Relaxed surfaces of PBa2Cl2Rb (P-3m1)

Miller indices refer to the conventional cell with roughly a = 4.6 Å, c = 11.2 Å. A slab's termination, or an adsorbate's site, needn't be the most stable one. Unless it was free, the lattice is the bulk crystal's, which may come from another functional.

A (0001) slab (8 Ba, 8 Cl, 4 P and 4 Rb atoms), relaxed in r2SCAN+rVV10 with the first 14 atoms held:
24
Lattice="4.638 0 0 0 8.0333 0 0 0 38.3771" pbc="T T F"
P 0 0 13.569
P 2.319 4.017 13.569
Ba 0 2.678 15.258
Ba 2.319 6.694 15.258
Cl 2.319 1.339 17.32
Cl 0 5.356 17.32
Rb 0 0 19.189
Rb 2.319 4.017 19.189
Cl 0 2.678 21.058
Cl 2.319 6.694 21.058
Ba 2.319 1.339 23.119
Ba 0 5.356 23.119
P 0 0 24.808
P 2.319 4.017 24.808
Rb 0 0.058 8.325
Cl 2.319 6.724 9.759
Cl 0 2.661 9.853
Ba 2.319 1.379 11.892
Ba 0 5.313 11.861
Ba 0 2.637 26.485
Ba 2.319 6.737 26.516
Cl 2.319 1.356 28.524
Cl 0 5.326 28.618
Rb 2.319 3.959 30.052
